Orthorhombic Li4AgNI2 from first principles

This crystal was derived from Li4CuNCl2 (Immm; itself a constructed crystal) by replacing Cl by I, then replacing Cu by Ag.

Structure relaxed by HSE06 in a DFT program. Also run on that structure: the hybrid DD-r2SCANH. Relaxed separately: r2SCAN and the machine-learned potential PET-MAD-S 1.6.

Computing times, on virtual CPUs of a shared AMD EPYC server
Method | k-points | One run
HSE06 | 7×7×7 | 76 s on 6 CPUs
r2SCAN | 7×7×7 | 81 s on 1 CPU
DD-r2SCANH | 4×4×4 | 72 s on 2 CPUs
PET-MAD-S 1.6 | n/a | under 1 s on 1 CPU
One run is the wall time to compute the 8-atom cell from scratch, at fixed geometry with those k-points, plus any analysis of its bands, orbitals and charges, which differs between methods. One run of DD-r2SCANH leaves out the run for its permittivity.

Spin-orbit coupling is left out of the properties listed below, though the crystal holds I. The formation energy's elemental references include the I2 molecule. DD-r2SCANH is a dielectric-dependent global hybrid on r2SCAN, whose share of exact exchange is 1/ε∞. By the cell's electronic permittivity in r2SCAN, 1/ε∞ is 22.9%.

data_Li4AgNI2
_symmetry_space_group_name_H-M 'Immm'
_symmetry_Int_Tables_number 71
_cell_length_a 4.188
_cell_length_b 6.571
_cell_length_c 12.349
_cell_angle_alpha 90
_cell_angle_beta 90
_cell_angle_gamma 90
loop_
_atom_site_label
_atom_site_fract_x
_atom_site_fract_y
_atom_site_fract_z
Li1 0 0.2977 0.385
N1 0.5 0 0
I1 0 0.5 0.1732
Ag1 0 0 0

Li has 3 I at 2.93 to 2.95 and 1 N at 1.95 Å.

At 0 K, HSE06 finds no imaginary vibration at the zone centre.

Property | Method and value
Band gap (eV) | HSE06 gives 2.47, r2SCAN gives 1.65, DD-r2SCANH gives 3.27
Formation energy (eV/atom) | HSE06 gives −0.773, r2SCAN gives −0.842, PET-MAD-S 1.6 gives −0.859
Volume per atom (Å³) | HSE06 gives 21.24, r2SCAN gives 21.28, PET-MAD-S 1.6 gives 21.19
Bulk modulus (GPa) | PET-MAD-S 1.6 gives 28
Harmonic-mean electron mass (m_e) | r2SCAN gives 0.277
Shear modulus (GPa) | PET-MAD-S 1.6 gives 12
Debye temperature from elasticity (K) | PET-MAD-S 1.6 gives 214
Highest TO phonon at Γ (cm⁻¹) | HSE06 gives 603, r2SCAN gives 602, PET-MAD-S 1.6 gives 605

In HSE06 the gap is indirect.